Relaxed surfaces of ZnZr6N3 (P21/m)

Miller indices refer to the conventional cell with roughly a = 10.1 Å, b = 3.3 Å, c = 10.4 Å, beta = 108.5°. A slab's termination, or an adsorbate's site, needn't be the most stable one. Unless it was free, the lattice is the bulk crystal's, which may come from another functional.

A (20-1) slab (12 N, 4 Zn and 24 Zr atoms), relaxed in r2SCAN:
40
Lattice="3.2512 0 0 0 19.8513 0 0 0 23.5328" pbc="T T F"
Zn 2.438 3.635 7.621
Zr 0.813 12.257 7.572
Zr 2.438 15.11 7.964
N 2.438 19.548 8.21
Zr 0.813 1.178 8.254
Zr 0.813 8.943 8.293
N 2.438 7.399 8.411
Zr 0.813 5.919 8.545
Zr 0.813 17.969 8.51
N 2.438 12.978 8.806
N 0.813 15.824 9.3
Zr 2.438 10.968 9.958
Zr 0.813 13.72 10.192
Zr 2.438 3.123 10.301
N 0.813 1.586 10.405
N 0.813 9.457 10.46
Zr 2.438 19.768 10.582
Zr 2.438 7.9 10.829
Zr 2.438 16.393 10.832
Zn 0.813 5.488 11.24
Zn 2.438 12.574 12.293
Zr 0.813 1.669 12.701
Zr 0.813 10.162 12.704
Zr 0.813 18.146 12.951
N 2.438 8.605 13.072
N 2.438 16.476 13.128
Zr 0.813 14.939 13.232
Zr 2.438 4.342 13.341
Zr 0.813 7.093 13.575
N 2.438 2.238 14.233
N 0.813 5.084 14.727
Zr 2.438 0.093 15.023
Zr 2.438 12.143 14.988
N 0.813 10.663 15.122
Zr 2.438 9.119 15.24
Zr 2.438 16.884 15.278
N 0.813 18.365 15.323
Zr 0.813 2.952 15.569
Zn 0.813 14.427 15.912
Zr 2.438 5.805 15.961

A (20-1) slab with H added as an adsorbate (1 H, 24 N, 8 Zn and 48 Zr atoms), relaxed in r2SCAN with the first 44 atoms held:
81
Lattice="6.5025 0 0 0 19.8513 0 0 0 23.5328" pbc="T T F"
Zr 0.813 12.257 6.322
Zr 4.064 12.257 6.322
Zn 2.438 3.635 6.371
Zn 5.69 3.635 6.371
Zr 2.438 15.11 6.714
Zr 5.69 15.11 6.714
Zr 0.813 1.178 7.004
Zr 4.064 1.178 7.004
Zr 0.813 8.943 7.043
Zr 4.064 8.943 7.043
N 2.438 19.548 6.96
N 5.69 19.548 6.96
N 2.438 7.399 7.161
N 5.69 7.399 7.161
Zr 0.813 5.919 7.295
Zr 4.064 5.919 7.295
Zr 0.813 17.969 7.26
Zr 4.064 17.969 7.26
N 2.438 12.978 7.556
N 5.69 12.978 7.556
N 0.813 15.824 8.05
N 4.064 15.824 8.05
Zr 2.438 10.968 8.708
Zr 5.69 10.968 8.708
Zr 0.813 13.72 8.942
Zr 4.064 13.72 8.942
Zr 2.438 3.123 9.051
Zr 5.69 3.123 9.051
N 0.813 1.586 9.155
N 4.064 1.586 9.155
N 0.813 9.457 9.21
N 4.064 9.457 9.21
Zr 2.438 19.768 9.332
Zr 5.69 19.768 9.332
Zr 2.438 7.9 9.579
Zr 5.69 7.9 9.579
Zr 2.438 16.393 9.582
Zr 5.69 16.393 9.582
Zn 0.813 5.488 9.99
Zn 4.064 5.488 9.99
Zn 2.438 12.574 11.043
Zn 5.69 12.574 11.043
Zr 0.813 1.669 11.451
Zr 4.064 1.669 11.451
Zr 0.812 10.166 11.45
Zr 4.065 10.168 11.45
Zr 0.817 18.134 11.682
Zr 4.061 18.166 11.719
N 2.438 8.613 11.823
N 5.69 8.61 11.818
N 2.439 16.483 11.88
N 5.691 16.492 11.87
Zr 0.816 14.933 11.985
Zr 4.063 14.941 11.985
Zr 2.444 4.347 12.086
Zr 5.684 4.346 12.087
Zr 0.815 7.093 12.324
Zr 4.063 7.1 12.321
N 2.441 2.231 12.992
N 5.686 2.233 12.991
N 0.813 5.094 13.472
N 4.064 5.123 13.474
Zr 5.69 12.111 13.73
Zr 2.439 12.189 13.741
Zr 2.444 0.097 13.824
Zr 5.683 0.112 13.821
N 0.826 10.671 13.871
N 4.052 10.67 13.878
Zr 2.439 9.147 13.983
Zr 5.69 9.116 13.981
Zr 2.436 16.861 14.028
Zr 5.694 16.906 14.015
N 0.824 18.383 14.041
N 4.053 18.329 14.075
Zr 0.815 2.979 14.313
Zr 4.064 2.957 14.306
Zr 2.44 5.808 14.704
Zr 5.689 5.809 14.705
Zn 0.638 14.431 14.665
Zn 4.239 14.431 14.662
H 4.064 1.002 14.91

A (20-1) slab with H added as an adsorbate (1 H, 24 N, 8 Zn and 48 Zr atoms), relaxed in r2SCAN with the first 44 atoms held:
81
Lattice="6.5025 0 0 0 19.8513 0 0 0 23.5328" pbc="T T F"
Zr 0.813 12.257 6.322
Zr 4.064 12.257 6.322
Zn 2.438 3.635 6.371
Zn 5.69 3.635 6.371
Zr 2.438 15.11 6.714
Zr 5.69 15.11 6.714
Zr 0.813 1.178 7.004
Zr 4.064 1.178 7.004
Zr 0.813 8.943 7.043
Zr 4.064 8.943 7.043
N 2.438 19.548 6.96
N 5.69 19.548 6.96
N 2.438 7.399 7.161
N 5.69 7.399 7.161
Zr 0.813 5.919 7.295
Zr 4.064 5.919 7.295
Zr 0.813 17.969 7.26
Zr 4.064 17.969 7.26
N 2.438 12.978 7.556
N 5.69 12.978 7.556
N 0.813 15.824 8.05
N 4.064 15.824 8.05
Zr 2.438 10.968 8.708
Zr 5.69 10.968 8.708
Zr 0.813 13.72 8.942
Zr 4.064 13.72 8.942
Zr 2.438 3.123 9.051
Zr 5.69 3.123 9.051
N 0.813 1.586 9.155
N 4.064 1.586 9.155
N 0.813 9.457 9.21
N 4.064 9.457 9.21
Zr 2.438 19.768 9.332
Zr 5.69 19.768 9.332
Zr 2.438 7.9 9.579
Zr 5.69 7.9 9.579
Zr 2.438 16.393 9.582
Zr 5.69 16.393 9.582
Zn 0.813 5.488 9.99
Zn 4.064 5.488 9.99
Zn 2.438 12.574 11.043
Zn 5.69 12.574 11.043
Zr 0.813 1.669 11.451
Zr 4.064 1.669 11.451
Zr 0.815 10.162 11.448
Zr 4.062 10.162 11.448
Zr 0.807 18.148 11.706
Zr 4.069 18.148 11.706
N 2.438 8.591 11.816
N 5.69 8.609 11.813
N 2.438 16.484 11.872
N 5.69 16.473 11.881
Zr 0.81 14.937 11.986
Zr 4.066 14.937 11.986
Zr 2.438 4.332 12.091
Zr 5.69 4.343 12.072
Zr 0.804 7.077 12.338
Zr 4.073 7.077 12.338
N 2.438 2.203 12.963
N 5.69 2.235 12.993
N 0.807 5.067 13.49
N 4.07 5.067 13.49
Zr 2.438 12.098 13.73
Zr 5.69 12.19 13.744
Zr 2.438 0.105 13.774
Zr 5.69 0.078 13.773
N 0.8 10.667 13.875
N 4.077 10.667 13.875
Zr 2.438 9.102 13.978
Zr 5.69 9.152 13.968
Zr 2.438 16.912 14.023
Zr 5.69 16.859 14.037
N 0.799 18.364 14.076
N 4.078 18.364 14.076
Zr 0.815 2.957 14.308
Zr 4.062 2.957 14.308
Zr 2.438 5.803 14.715
Zr 5.69 5.816 14.721
Zn 1.001 14.425 14.662
Zn 3.875 14.425 14.662
H 5.69 3.786 15.427

A (20-1) slab with N added as an adsorbate (25 N, 8 Zn and 48 Zr atoms), relaxed in r2SCAN with the first 44 atoms held:
81
Lattice="6.5025 0 0 0 19.8513 0 0 0 23.5328" pbc="T T F"
Zr 0.813 12.257 6.322
Zr 4.064 12.257 6.322
Zn 2.438 3.635 6.371
Zn 5.69 3.635 6.371
Zr 2.438 15.11 6.714
Zr 5.69 15.11 6.714
Zr 0.813 1.178 7.004
Zr 4.064 1.178 7.004
Zr 0.813 8.943 7.043
Zr 4.064 8.943 7.043
N 2.438 19.548 6.96
N 5.69 19.548 6.96
N 2.438 7.399 7.161
N 5.69 7.399 7.161
Zr 0.813 5.919 7.295
Zr 4.064 5.919 7.295
Zr 0.813 17.969 7.26
Zr 4.064 17.969 7.26
N 2.438 12.978 7.556
N 5.69 12.978 7.556
N 0.813 15.824 8.05
N 4.064 15.824 8.05
Zr 2.438 10.968 8.708
Zr 5.69 10.968 8.708
Zr 0.813 13.72 8.942
Zr 4.064 13.72 8.942
Zr 2.438 3.123 9.051
Zr 5.69 3.123 9.051
N 0.813 1.586 9.155
N 4.064 1.586 9.155
N 0.813 9.457 9.21
N 4.064 9.457 9.21
Zr 2.438 19.768 9.332
Zr 5.69 19.768 9.332
Zr 2.438 7.9 9.579
Zr 5.69 7.9 9.579
Zr 2.438 16.393 9.582
Zr 5.69 16.393 9.582
Zn 0.813 5.488 9.99
Zn 4.064 5.488 9.99
Zn 2.438 12.574 11.043
Zn 5.69 12.574 11.043
Zr 0.813 1.669 11.451
Zr 4.064 1.669 11.451
Zr 0.814 10.17 11.443
Zr 4.064 10.159 11.453
Zr 0.81 18.149 11.704
Zr 4.067 18.148 11.703
N 2.436 8.618 11.843
N 5.692 8.622 11.849
N 2.439 16.486 11.872
N 5.689 16.477 11.881
Zr 0.81 14.943 11.986
Zr 4.067 14.938 11.989
Zr 2.447 4.338 12.077
Zr 5.679 4.339 12.077
Zr 0.811 7.093 12.302
Zr 4.065 7.086 12.306
N 2.44 2.247 12.994
N 5.688 2.247 12.995
N 0.812 5.034 13.449
N 4.062 5.095 13.497
Zr 2.452 12.093 13.729
Zr 5.687 12.171 13.744
Zr 2.438 0.106 13.772
Zr 5.69 0.093 13.774
N 0.803 10.664 13.836
N 4.079 10.642 13.88
Zr 2.381 9.061 14.019
Zr 5.751 9.088 14.022
Zr 2.439 16.911 14.021
Zr 5.69 16.869 14.034
N 0.803 18.37 14.075
N 4.075 18.37 14.074
Zr 0.812 2.96 14.327
Zr 4.065 2.984 14.327
Zr 2.388 5.92 14.664
Zr 5.738 5.923 14.663
N 0.808 7.581 14.664
Zn 0.995 14.41 14.659
Zn 3.887 14.416 14.661

A (20-1) slab (24 N, 8 Zn and 48 Zr atoms), relaxed in HSE06+D4 with the first 44 atoms held:
80
Lattice="6.5025 0 0 0 19.8513 0 0 0 23.5328" pbc="T T F"
Zr 0.813 12.257 6.322
Zr 4.064 12.257 6.322
Zn 2.438 3.635 6.371
Zn 5.69 3.635 6.371
Zr 2.438 15.11 6.714
Zr 5.69 15.11 6.714
Zr 0.813 1.178 7.004
Zr 4.064 1.178 7.004
Zr 0.813 8.943 7.043
Zr 4.064 8.943 7.043
N 2.438 19.548 6.96
N 5.69 19.548 6.96
N 2.438 7.399 7.161
N 5.69 7.399 7.161
Zr 0.813 5.919 7.295
Zr 4.064 5.919 7.295
Zr 0.813 17.969 7.26
Zr 4.064 17.969 7.26
N 2.438 12.978 7.556
N 5.69 12.978 7.556
N 0.813 15.824 8.05
N 4.064 15.824 8.05
Zr 2.438 10.968 8.708
Zr 5.69 10.968 8.708
Zr 0.813 13.72 8.942
Zr 4.064 13.72 8.942
Zr 2.438 3.123 9.051
Zr 5.69 3.123 9.051
N 0.813 1.586 9.155
N 4.064 1.586 9.155
N 0.813 9.457 9.21
N 4.064 9.457 9.21
Zr 2.438 19.768 9.332
Zr 5.69 19.768 9.332
Zr 2.438 7.9 9.579
Zr 5.69 7.9 9.579
Zr 2.438 16.393 9.582
Zr 5.69 16.393 9.582
Zn 0.813 5.488 9.99
Zn 4.064 5.488 9.99
Zn 2.438 12.574 11.043
Zn 5.69 12.574 11.043
Zr 0.813 1.669 11.451
Zr 4.064 1.669 11.451
Zr 0.813 10.121 11.426
Zr 4.064 10.121 11.426
Zr 0.813 18.147 11.667
Zr 4.064 18.147 11.667
N 2.438 8.58 11.803
N 5.69 8.58 11.803
N 2.438 16.496 11.841
N 5.69 16.496 11.841
Zr 0.813 14.994 11.962
Zr 4.064 14.994 11.962
Zr 2.438 4.336 12.087
Zr 5.69 4.336 12.087
Zr 0.813 7.073 12.307
Zr 4.064 7.073 12.307
N 2.438 2.236 12.943
N 5.69 2.236 12.943
N 0.813 5.076 13.45
N 4.064 5.076 13.45
Zr 2.438 0.1 13.729
Zr 5.69 0.1 13.729
Zr 2.438 12.069 13.715
Zr 5.69 12.069 13.715
N 0.813 10.616 13.838
N 4.064 10.616 13.838
Zr 2.438 9.098 13.942
Zr 5.69 9.098 13.942
Zr 2.438 16.929 13.971
Zr 5.69 16.929 13.971
N 0.813 18.39 14.028
N 4.064 18.39 14.028
Zr 0.813 2.938 14.268
Zr 4.064 2.938 14.268
Zn 0.813 14.388 14.628
Zn 4.064 14.388 14.628
Zr 2.438 5.787 14.655
Zr 5.69 5.787 14.655

A (20-1) slab with H added as an adsorbate (1 H, 24 N, 8 Zn and 48 Zr atoms), relaxed in HSE06+D4 with the first 44 atoms held:
81
Lattice="6.5025 0 0 0 19.8513 0 0 0 23.5328" pbc="T T F"
Zr 0.813 12.257 6.322
Zr 4.064 12.257 6.322
Zn 2.438 3.635 6.371
Zn 5.69 3.635 6.371
Zr 2.438 15.11 6.714
Zr 5.69 15.11 6.714
Zr 0.813 1.178 7.004
Zr 4.064 1.178 7.004
Zr 0.813 8.943 7.043
Zr 4.064 8.943 7.043
N 2.438 19.548 6.96
N 5.69 19.548 6.96
N 2.438 7.399 7.161
N 5.69 7.399 7.161
Zr 0.813 5.919 7.295
Zr 4.064 5.919 7.295
Zr 0.813 17.969 7.26
Zr 4.064 17.969 7.26
N 2.438 12.978 7.556
N 5.69 12.978 7.556
N 0.813 15.824 8.05
N 4.064 15.824 8.05
Zr 2.438 10.968 8.708
Zr 5.69 10.968 8.708
Zr 0.813 13.72 8.942
Zr 4.064 13.72 8.942
Zr 2.438 3.123 9.051
Zr 5.69 3.123 9.051
N 0.813 1.586 9.155
N 4.064 1.586 9.155
N 0.813 9.457 9.21
N 4.064 9.457 9.21
Zr 2.438 19.768 9.332
Zr 5.69 19.768 9.332
Zr 2.438 7.9 9.579
Zr 5.69 7.9 9.579
Zr 2.438 16.393 9.582
Zr 5.69 16.393 9.582
Zn 0.813 5.488 9.99
Zn 4.064 5.488 9.99
Zn 2.438 12.574 11.043
Zn 5.69 12.574 11.043
Zr 0.813 1.669 11.451
Zr 4.064 1.669 11.451
Zr 0.813 10.13 11.421
Zr 4.065 10.133 11.424
Zr 0.815 18.137 11.651
Zr 4.063 18.166 11.682
N 2.439 8.591 11.806
N 5.69 8.591 11.803
N 2.439 16.502 11.843
N 5.689 16.504 11.839
Zr 0.817 14.992 11.962
Zr 4.06 14.997 11.961
Zr 2.443 4.34 12.08
Zr 5.686 4.338 12.081
Zr 0.813 7.079 12.303
Zr 4.064 7.083 12.306
N 2.442 2.232 12.949
N 5.686 2.231 12.947
N 0.814 5.089 13.435
N 4.063 5.11 13.446
Zr 2.438 12.106 13.713
Zr 5.69 12.058 13.714
Zr 2.444 0.113 13.777
Zr 5.683 0.118 13.775
N 0.822 10.625 13.835
N 4.055 10.626 13.834
Zr 2.439 9.12 13.937
Zr 5.691 9.104 13.935
Zr 2.437 16.919 13.973
Zr 5.691 16.939 13.964
N 0.818 18.406 14.001
N 4.059 18.357 14.032
Zr 4.064 2.943 14.255
Zr 0.814 2.968 14.264
Zr 2.433 5.79 14.648
Zr 5.696 5.787 14.65
Zn 0.718 14.394 14.628
Zn 4.16 14.399 14.629
H 4.068 1.003 14.866

A (20-1) slab with N added as an adsorbate (25 N, 8 Zn and 48 Zr atoms), relaxed in HSE06+D4 with the first 44 atoms held:
81
Lattice="6.5025 0 0 0 19.8513 0 0 0 23.5328" pbc="T T F"
Zr 0.813 12.257 6.322
Zr 4.064 12.257 6.322
Zn 2.438 3.635 6.371
Zn 5.69 3.635 6.371
Zr 2.438 15.11 6.714
Zr 5.69 15.11 6.714
Zr 0.813 1.178 7.004
Zr 4.064 1.178 7.004
Zr 0.813 8.943 7.043
Zr 4.064 8.943 7.043
N 2.438 19.548 6.96
N 5.69 19.548 6.96
N 2.438 7.399 7.161
N 5.69 7.399 7.161
Zr 0.813 5.919 7.295
Zr 4.064 5.919 7.295
Zr 0.813 17.969 7.26
Zr 4.064 17.969 7.26
N 2.438 12.978 7.556
N 5.69 12.978 7.556
N 0.813 15.824 8.05
N 4.064 15.824 8.05
Zr 2.438 10.968 8.708
Zr 5.69 10.968 8.708
Zr 0.813 13.72 8.942
Zr 4.064 13.72 8.942
Zr 2.438 3.123 9.051
Zr 5.69 3.123 9.051
N 0.813 1.586 9.155
N 4.064 1.586 9.155
N 0.813 9.457 9.21
N 4.064 9.457 9.21
Zr 2.438 19.768 9.332
Zr 5.69 19.768 9.332
Zr 2.438 7.9 9.579
Zr 5.69 7.9 9.579
Zr 2.438 16.393 9.582
Zr 5.69 16.393 9.582
Zn 0.813 5.488 9.99
Zn 4.064 5.488 9.99
Zn 2.438 12.574 11.043
Zn 5.69 12.574 11.043
Zr 0.813 1.669 11.451
Zr 4.064 1.669 11.451
Zr 0.813 10.129 11.42
Zr 4.063 10.115 11.432
Zr 0.81 18.138 11.669
Zr 4.066 18.145 11.669
N 2.435 8.593 11.822
N 5.692 8.596 11.825
N 2.437 16.493 11.841
N 5.69 16.492 11.843
Zr 0.809 14.991 11.964
Zr 4.066 14.987 11.965
Zr 2.446 4.331 12.072
Zr 5.681 4.332 12.071
Zr 0.811 7.084 12.271
Zr 4.065 7.073 12.288
N 2.443 2.245 12.953
N 5.683 2.246 12.954
N 0.811 5.036 13.404
N 4.063 5.098 13.47
Zr 2.44 0.104 13.725
Zr 5.689 0.099 13.728
Zr 2.454 12.045 13.716
Zr 5.679 12.083 13.717
N 0.806 10.619 13.804
N 4.073 10.592 13.848
Zr 2.377 9.041 13.98
Zr 5.753 9.052 13.981
Zr 2.442 16.932 13.97
Zr 5.685 16.917 13.977
N 0.808 18.387 14.027
N 4.068 18.388 14.029
Zr 0.813 2.956 14.281
Zr 4.064 2.976 14.271
Zr 2.38 5.908 14.606
Zr 5.744 5.908 14.605
N 0.81 7.554 14.615
Zn 0.891 14.373 14.636
Zn 3.992 14.389 14.643

A (20-1) slab with S added as an adsorbate (24 N, 1 S, 8 Zn and 48 Zr atoms), relaxed in r2SCAN with the first 44 atoms held:
81
Lattice="6.5025 0 0 0 19.8513 0 0 0 23.5328" pbc="T T F"
Zr 0.813 12.257 6.322
Zr 4.064 12.257 6.322
Zn 2.438 3.635 6.371
Zn 5.69 3.635 6.371
Zr 2.438 15.11 6.714
Zr 5.69 15.11 6.714
Zr 0.813 1.178 7.004
Zr 4.064 1.178 7.004
Zr 0.813 8.943 7.043
Zr 4.064 8.943 7.043
N 2.438 19.548 6.96
N 5.69 19.548 6.96
N 2.438 7.399 7.161
N 5.69 7.399 7.161
Zr 0.813 5.919 7.295
Zr 4.064 5.919 7.295
Zr 0.813 17.969 7.26
Zr 4.064 17.969 7.26
N 2.438 12.978 7.556
N 5.69 12.978 7.556
N 0.813 15.824 8.05
N 4.064 15.824 8.05
Zr 2.438 10.968 8.708
Zr 5.69 10.968 8.708
Zr 0.813 13.72 8.942
Zr 4.064 13.72 8.942
Zr 2.438 3.123 9.051
Zr 5.69 3.123 9.051
N 0.813 1.586 9.155
N 4.064 1.586 9.155
N 0.813 9.457 9.21
N 4.064 9.457 9.21
Zr 2.438 19.768 9.332
Zr 5.69 19.768 9.332
Zr 2.438 7.9 9.579
Zr 5.69 7.9 9.579
Zr 2.438 16.393 9.582
Zr 5.69 16.393 9.582
Zn 0.813 5.488 9.99
Zn 4.064 5.488 9.99
Zn 2.438 12.574 11.043
Zn 5.69 12.574 11.043
Zr 0.813 1.669 11.451
Zr 4.064 1.669 11.451
Zr 0.814 10.177 11.441
Zr 4.063 10.177 11.441
Zr 0.81 18.143 11.7
Zr 4.067 18.145 11.701
N 2.438 8.625 11.853
N 5.691 8.628 11.857
N 2.439 16.482 11.871
N 5.689 16.474 11.88
Zr 0.811 14.937 11.984
Zr 4.066 14.935 11.985
Zr 2.436 4.333 12.083
Zr 5.691 4.334 12.083
Zr 0.811 7.102 12.366
Zr 4.066 7.097 12.352
N 2.438 2.23 12.978
N 5.689 2.231 12.979
N 4.063 5.054 13.443
N 0.811 5.048 13.481
Zr 2.439 12.157 13.716
Zr 5.687 12.225 13.73
Zr 2.437 0.09 13.765
Zr 5.691 0.08 13.766
N 0.8 10.73 13.808
N 4.075 10.7 13.859
Zr 2.444 9.159 14.005
Zr 5.689 9.183 14.006
Zr 2.438 16.901 14.022
Zr 5.689 16.863 14.034
N 0.804 18.362 14.069
N 4.073 18.361 14.072
Zr 0.812 2.917 14.327
Zr 4.064 2.95 14.323
Zr 2.456 5.755 14.724
Zr 5.669 5.754 14.726
Zn 0.961 14.445 14.674
Zn 3.916 14.447 14.675
S 0.809 7.675 15.404

A (20-1) slab with S added as an adsorbate (24 N, 1 S, 8 Zn and 48 Zr atoms), relaxed in r2SCAN with the first 44 atoms held:
81
Lattice="6.5025 0 0 0 19.8513 0 0 0 23.5328" pbc="T T F"
Zr 0.813 12.257 6.322
Zr 4.064 12.257 6.322
Zn 2.438 3.635 6.371
Zn 5.69 3.635 6.371
Zr 2.438 15.11 6.714
Zr 5.69 15.11 6.714
Zr 0.813 1.178 7.004
Zr 4.064 1.178 7.004
Zr 0.813 8.943 7.043
Zr 4.064 8.943 7.043
N 2.438 19.548 6.96
N 5.69 19.548 6.96
N 2.438 7.399 7.161
N 5.69 7.399 7.161
Zr 0.813 5.919 7.295
Zr 4.064 5.919 7.295
Zr 0.813 17.969 7.26
Zr 4.064 17.969 7.26
N 2.438 12.978 7.556
N 5.69 12.978 7.556
N 0.813 15.824 8.05
N 4.064 15.824 8.05
Zr 2.438 10.968 8.708
Zr 5.69 10.968 8.708
Zr 0.813 13.72 8.942
Zr 4.064 13.72 8.942
Zr 2.438 3.123 9.051
Zr 5.69 3.123 9.051
N 0.813 1.586 9.155
N 4.064 1.586 9.155
N 0.813 9.457 9.21
N 4.064 9.457 9.21
Zr 2.438 19.768 9.332
Zr 5.69 19.768 9.332
Zr 2.438 7.9 9.579
Zr 5.69 7.9 9.579
Zr 2.438 16.393 9.582
Zr 5.69 16.393 9.582
Zn 0.813 5.488 9.99
Zn 4.064 5.488 9.99
Zn 2.438 12.574 11.043
Zn 5.69 12.574 11.043
Zr 0.813 1.669 11.451
Zr 4.064 1.669 11.451
Zr 0.812 10.158 11.447
Zr 4.065 10.158 11.447
Zr 0.814 18.145 11.702
Zr 4.063 18.145 11.702
N 2.438 8.603 11.812
N 5.69 8.59 11.819
N 2.438 16.47 11.873
N 5.69 16.475 11.876
Zr 0.813 14.933 11.982
Zr 4.064 14.933 11.982
Zr 2.438 4.332 12.096
Zr 5.69 4.328 12.084
Zr 0.821 7.08 12.323
Zr 4.056 7.08 12.323
N 2.438 2.242 13.023
N 5.69 2.21 12.952
N 0.833 5.062 13.496
N 4.044 5.062 13.496
Zr 2.438 0.069 13.729
Zr 2.438 12.145 13.737
Zr 5.69 12.138 13.734
Zr 5.69 0.102 13.766
N 0.807 10.662 13.874
N 4.07 10.662 13.874
Zr 2.438 9.132 13.976
Zr 5.69 9.116 13.983
Zr 2.438 16.88 14.025
Zr 5.69 16.887 14.026
N 0.813 18.363 14.07
N 4.063 18.363 14.07
Zr 0.807 2.947 14.361
Zr 4.07 2.947 14.361
Zr 5.69 5.824 14.669
Zn 0.789 14.421 14.663
Zn 4.088 14.421 14.663
Zr 2.438 5.805 14.758
S 2.438 3.692 16.242

A (20-1) slab with S added as an adsorbate (24 N, 1 S, 8 Zn and 48 Zr atoms), relaxed in HSE06+D4 with the first 44 atoms held:
81
Lattice="6.5025 0 0 0 19.8513 0 0 0 23.5328" pbc="T T F"
Zr 0.813 12.257 6.322
Zr 4.064 12.257 6.322
Zn 2.438 3.635 6.371
Zn 5.69 3.635 6.371
Zr 2.438 15.11 6.714
Zr 5.69 15.11 6.714
Zr 0.813 1.178 7.004
Zr 4.064 1.178 7.004
Zr 0.813 8.943 7.043
Zr 4.064 8.943 7.043
N 2.438 19.548 6.96
N 5.69 19.548 6.96
N 2.438 7.399 7.161
N 5.69 7.399 7.161
Zr 0.813 5.919 7.295
Zr 4.064 5.919 7.295
Zr 0.813 17.969 7.26
Zr 4.064 17.969 7.26
N 2.438 12.978 7.556
N 5.69 12.978 7.556
N 0.813 15.824 8.05
N 4.064 15.824 8.05
Zr 2.438 10.968 8.708
Zr 5.69 10.968 8.708
Zr 0.813 13.72 8.942
Zr 4.064 13.72 8.942
Zr 2.438 3.123 9.051
Zr 5.69 3.123 9.051
N 0.813 1.586 9.155
N 4.064 1.586 9.155
N 0.813 9.457 9.21
N 4.064 9.457 9.21
Zr 2.438 19.768 9.332
Zr 5.69 19.768 9.332
Zr 2.438 7.9 9.579
Zr 5.69 7.9 9.579
Zr 2.438 16.393 9.582
Zr 5.69 16.393 9.582
Zn 0.813 5.488 9.99
Zn 4.064 5.488 9.99
Zn 2.438 12.574 11.043
Zn 5.69 12.574 11.043
Zr 0.813 1.669 11.451
Zr 4.064 1.669 11.451
Zr 0.813 10.141 11.418
Zr 4.063 10.142 11.415
Zr 0.811 18.14 11.669
Zr 4.065 18.146 11.669
N 2.438 8.605 11.835
N 5.69 8.606 11.836
N 2.437 16.496 11.842
N 5.691 16.495 11.842
Zr 0.811 14.991 11.966
Zr 4.065 14.991 11.965
Zr 2.437 4.326 12.077
Zr 5.691 4.326 12.076
Zr 4.064 7.083 12.32
Zr 0.812 7.091 12.357
N 2.44 2.232 12.941
N 5.687 2.233 12.941
N 0.812 5.038 13.448
N 4.064 5.057 13.407
Zr 2.438 0.099 13.723
Zr 5.69 0.095 13.723
Zr 2.44 12.12 13.702
Zr 5.687 12.139 13.701
N 0.808 10.688 13.773
N 4.067 10.664 13.818
Zr 2.444 9.15 13.962
Zr 5.684 9.154 13.962
Zr 2.441 16.933 13.975
Zr 5.687 16.924 13.977
N 0.81 18.388 14.024
N 4.066 18.389 14.029
Zr 0.813 2.916 14.277
Zr 4.064 2.949 14.277
Zn 0.847 14.418 14.648
Zn 4.029 14.423 14.65
Zr 2.462 5.749 14.667
Zr 5.665 5.748 14.667
S 0.812 7.644 15.292

A (20-1) slab with S added as an adsorbate (24 N, 1 S, 8 Zn and 48 Zr atoms), relaxed in RPBE with the first 40 atoms held:
81
Lattice="6.546 0 0 0 20.0529 0 0 0 23.5997" pbc="T T F"
Zn 2.455 3.687 6.339
Zn 5.728 3.687 6.339
Zr 0.818 12.387 6.348
Zr 4.091 12.387 6.348
Zr 2.455 15.258 6.732
Zr 5.728 15.258 6.732
N 2.455 19.724 6.942
N 5.728 19.724 6.942
Zr 0.818 1.159 7.012
Zr 4.091 1.159 7.012
Zr 0.818 9.059 7.049
Zr 4.091 9.059 7.049
N 2.455 7.505 7.127
N 5.728 7.505 7.127
Zr 0.818 6.027 7.284
Zr 4.091 6.027 7.284
Zr 0.818 18.139 7.254
Zr 4.091 18.139 7.254
N 2.455 13.117 7.589
N 5.728 13.117 7.589
N 0.818 15.998 8.072
N 4.091 15.998 8.072
Zr 2.455 11.089 8.75
Zr 5.728 11.089 8.75
Zr 0.818 13.881 8.969
Zr 4.091 13.881 8.969
Zr 2.455 3.112 9.069
Zr 5.728 3.112 9.069
N 0.818 1.572 9.184
N 4.091 1.572 9.184
N 0.818 9.573 9.24
N 4.091 9.573 9.24
Zr 2.455 19.955 9.338
Zr 5.728 19.955 9.338
Zr 2.455 8.005 9.582
Zr 5.728 8.005 9.582
Zr 2.455 16.577 9.604
Zr 5.728 16.577 9.604
Zn 0.818 5.532 9.994
Zn 4.091 5.532 9.994
Zn 2.455 12.721 11.086
Zn 5.727 12.722 11.085
Zr 0.818 1.653 11.486
Zr 4.092 1.658 11.491
Zr 0.819 10.255 11.503
Zr 4.092 10.254 11.507
Zr 0.818 18.331 11.762
Zr 4.091 18.333 11.762
N 2.454 8.696 11.891
N 5.729 8.695 11.891
N 2.455 16.666 11.914
N 5.727 16.668 11.916
Zr 0.818 15.123 12.032
Zr 4.092 15.121 12.033
Zr 2.453 4.351 12.122
Zr 5.729 4.351 12.122
Zr 0.819 7.166 12.368
Zr 4.091 7.161 12.381
N 2.455 2.233 13.02
N 5.728 2.234 13.02
N 0.818 5.101 13.51
N 4.091 5.102 13.479
Zr 2.452 0.092 13.835
Zr 5.73 0.094 13.836
Zr 2.459 12.27 13.79
Zr 5.723 12.268 13.791
N 0.819 10.81 13.9
N 4.09 10.778 13.95
Zr 2.45 9.238 14.072
Zr 5.733 9.237 14.071
Zr 2.455 17.076 14.088
Zr 5.728 17.078 14.09
N 0.82 18.565 14.152
N 4.089 18.565 14.155
Zr 0.818 2.95 14.369
Zr 4.091 2.982 14.365
Zr 2.465 5.813 14.761
Zr 5.718 5.816 14.761
Zn 0.821 14.576 14.777
Zn 4.087 14.576 14.777
S 0.82 7.737 15.532
